Relaxed surfaces of HfTiRe (P4/nmm)

Miller indices refer to the conventional cell with roughly a = 3.2 Å, c = 10.2 Å. A slab's termination, or an adsorbate's site, needn't be the most stable one. Unless it was free, the lattice is the bulk crystal's, which may come from another functional.

A (001) slab (2 Hf, 2 Re and 2 Ti atoms, net moment 2 μB), relaxed in r2SCAN:
6
Lattice="3.2348 0 0 0 3.2348 0 0 0 22.8967" pbc="T T F"
Hf 2.426 2.426 7.539
Re 0.809 0.809 9.063
Ti 2.426 2.426 10.516
Ti 0.809 0.809 12.38
Re 2.426 2.426 13.834
Hf 0.809 0.809 15.358

A (001) slab with F added as an adsorbate (1 F, 8 Hf, 8 Re and 8 Ti atoms, net moment 7.2 μB), relaxed in r2SCAN with the first 12 atoms held:
25
Lattice="6.4697 0 0 0 6.4697 0 0 0 22.8967" pbc="T T F"
Hf 2.426 2.426 6.289
Hf 5.661 2.426 6.289
Hf 2.426 5.661 6.289
Hf 5.661 5.661 6.289
Re 0.809 0.809 7.813
Re 4.044 0.809 7.813
Re 0.809 4.044 7.813
Re 4.044 4.044 7.813
Ti 2.426 2.426 9.266
Ti 5.661 2.426 9.266
Ti 2.426 5.661 9.266
Ti 5.661 5.661 9.266
Ti 0.809 0.82 11.14
Ti 4.044 0.823 11.095
Ti 0.809 4.032 11.14
Ti 4.044 4.029 11.095
Re 2.419 5.661 12.548
Re 5.668 5.661 12.548
Re 2.408 2.426 12.584
Re 5.679 2.426 12.584
Hf 4.044 0.821 14.034
Hf 4.044 4.032 14.034
Hf 0.809 0.718 14.211
Hf 0.809 4.134 14.211
F 0.809 5.661 15.733
